Relaxed structures from a DFT study of F on C's site in SiC (P63mc)

They can include metastable forms and reference structures, such as a clean host or a free molecule. Learned potentials proposed many of the starting structures, and made any amorphous part.

A periodic cell (C47FSi48, charge -1), relaxed in DD-RSH-CAM:
96
Lattice="0 0 10.0772 9.2335 5.3309 0 0 10.6619 0" pbc="T T T"
Si 0.024 0.034 0.002
Si 4.621 8.026 0.005
Si 7.728 8.014 0.022
Si 6.168 10.693 0.005
C 1.649 2.742 1.785
C 0.044 0.068 1.919
C 4.666 2.702 1.855
C 0.016 5.354 1.861
C 3.116 5.375 1.855
C 6.179 5.37 1.882
C 1.561 8.026 1.879
C 4.643 8.029 1.889
C 7.766 8.014 1.94
C 3.104 10.692 1.857
C 6.182 10.689 1.893
C 7.722 13.369 1.878
Si 0.195 1.881 2.55
Si 1.579 4.496 2.467
Si 4.642 4.474 2.502
Si 7.723 4.492 2.52
Si 0.018 7.13 2.504
Si 3.093 7.142 2.521
Si 6.181 7.14 2.528
Si 1.564 9.809 2.511
Si 4.631 9.806 2.512
Si 7.721 9.792 2.524
Si 3.138 12.471 2.466
Si 6.192 12.47 2.518
C 7.627 4.442 4.387
C 1.555 4.484 4.356
C 4.615 4.457 4.395
C 3.038 7.128 4.411
C 6.055 7.135 4.418
C 1.589 9.8 4.377
C 4.611 9.795 4.407
C 7.701 9.756 4.424
C 6.178 12.439 4.409
C 9.225 12.414 4.383
C 3.134 12.454 4.357
Si 1.56 2.669 4.822
F 8.546 6.938 4.884
Si 4.648 2.683 5.013
Si 0.013 5.331 5.021
Si 3.081 5.357 5.013
Si 6.136 5.351 5.032
Si 4.544 8.026 5.039
Si 3.081 10.696 5.017
Si 6.148 10.682 5.039
Si 1.473 8.028 5.065
Si 7.734 13.341 5.06
Si 7.441 8.072 5.163
Si 9.221 15.403 5.268
C 1.494 2.667 6.789
C 4.615 2.684 6.896
C 0 5.348 6.912
C 3.076 5.347 6.896
C 6.154 5.356 6.922
C 4.6 8.027 6.929
C 3.068 10.686 6.91
C 6.142 10.682 6.929
C 7.664 13.323 6.948
C 9.213 5.363 7.004
C 1.559 7.992 6.951
C 7.626 8.046 6.99
Si 1.523 0.922 7.517
Si 3.059 3.564 7.466
Si 6.154 3.57 7.548
Si 4.609 6.246 7.541
Si 9.224 8.896 7.515
Si 4.61 11.579 7.541
Si 9.229 14.213 7.519
Si 1.55 6.23 7.551
Si 7.685 6.251 7.582
Si 3.069 8.902 7.558
Si 6.116 8.925 7.599
Si 7.686 11.567 7.554
C 1.559 0.925 9.421
C 0.019 3.57 9.42
C 3.1 3.585 9.374
C 6.173 3.587 9.442
C 1.55 6.238 9.444
C 4.629 6.255 9.437
C 3.089 8.915 9.45
C 4.634 11.578 9.436
C 7.706 11.57 9.448
C 7.704 6.247 9.472
C 0.016 8.908 9.455
C 6.167 8.913 9.488
Si 1.578 2.702 10.012
Si 4.634 2.698 10.04
Si 3.094 5.356 10.041
Si 0.011 5.347 10.052
Si 6.164 5.362 10.072
Si 1.545 8.022 10.069
Si 3.091 10.694 10.052
Si 7.717 13.357 10.067

A periodic cell (C47FSi48, atomic moments summing to 0.3 μB), relaxed in r2SCAN:
96
Lattice="0 0 10.0772 9.2335 5.3309 0 0 10.6619 0" pbc="T T T"
C 7.62 8.04 1.814
C 1.575 2.681 1.879
C 4.622 2.67 1.877
C 3.072 5.326 1.888
C 6.162 5.337 1.882
C 1.537 7.994 1.875
C 4.598 8 1.865
C 0.007 10.626 1.879
C 3.081 10.662 1.877
C 6.145 10.677 1.866
C 9.23 10.655 1.879
C 7.697 13.337 1.888
Si 9.204 7.126 1.979
Si 1.533 4.426 2.527
Si 4.617 4.442 2.509
Si 7.707 4.455 2.529
Si 0 7.108 2.507
Si 3.065 7.1 2.503
Si 6.126 7.119 2.489
Si 1.552 9.764 2.513
Si 4.617 9.773 2.503
Si 7.671 9.792 2.49
Si 3.093 12.435 2.512
Si 6.159 12.452 2.505
F 8.636 7.445 4.064
C 1.505 4.333 4.421
C 4.631 4.443 4.402
C 7.775 4.526 4.426
C 0.009 7.096 4.401
C 3.05 7.065 4.399
C 6.082 7.113 4.393
C 1.609 9.725 4.4
C 4.636 9.763 4.399
C 7.655 9.832 4.393
C 3.155 12.412 4.397
C 6.186 12.477 4.402
Si 0.001 5.311 5.029
Si 3.063 5.278 5.029
Si 6.175 5.341 5.031
Si 1.542 7.968 5.03
Si 4.562 7.982 5.022
Si 7.458 8.132 5.035
Si 3.12 10.644 5.023
Si 6.143 10.714 5.025
Si 4.648 13.339 5.029
Si 7.733 13.364 5.03
Si 1.604 2.49 5.108
Si 0.19 10.694 5.107
C 0.004 5.328 6.908
C 3.082 5.322 6.914
C 6.16 5.33 6.911
C 1.544 7.987 6.917
C 4.606 7.992 6.906
C 7.707 7.989 6.868
C 3.085 10.661 6.911
C 6.156 10.674 6.908
C 4.629 13.331 6.916
C 7.708 13.33 6.916
C 1.566 2.655 6.967
C 0.025 10.649 6.967
Si 0.018 3.557 7.533
Si 1.546 6.212 7.548
Si 4.619 6.215 7.544
Si 7.702 6.203 7.533
Si 3.076 8.887 7.548
Si 6.14 8.895 7.527
Si 4.618 11.556 7.549
Si 7.702 11.552 7.545
Si 6.168 14.214 7.549
Si 3.096 3.556 7.563
Si 0.01 8.874 7.563
Si 1.558 11.543 7.585
C -0.001 3.564 9.418
C 3.094 3.559 9.447
C 1.544 6.215 9.441
C 4.619 6.217 9.441
C 7.686 6.218 9.416
C 0.008 8.873 9.447
C 3.077 8.886 9.439
C 6.14 8.897 9.405
C 4.619 11.556 9.439
C 7.7 11.554 9.441
C 6.165 14.218 9.443
C 1.563 11.54 9.455
Si 7.687 8.001 10.016
Si 0.005 0.012 10.052
Si 1.535 2.659 10.053
Si 0.004 5.33 10.06
Si 3.078 5.327 10.074
Si 6.16 5.331 10.063
Si 1.543 7.992 10.068
Si 4.611 7.996 10.054
Si 3.088 10.659 10.069
Si 6.155 10.671 10.055
Si 4.623 13.33 10.069
Si 7.701 13.332 10.074
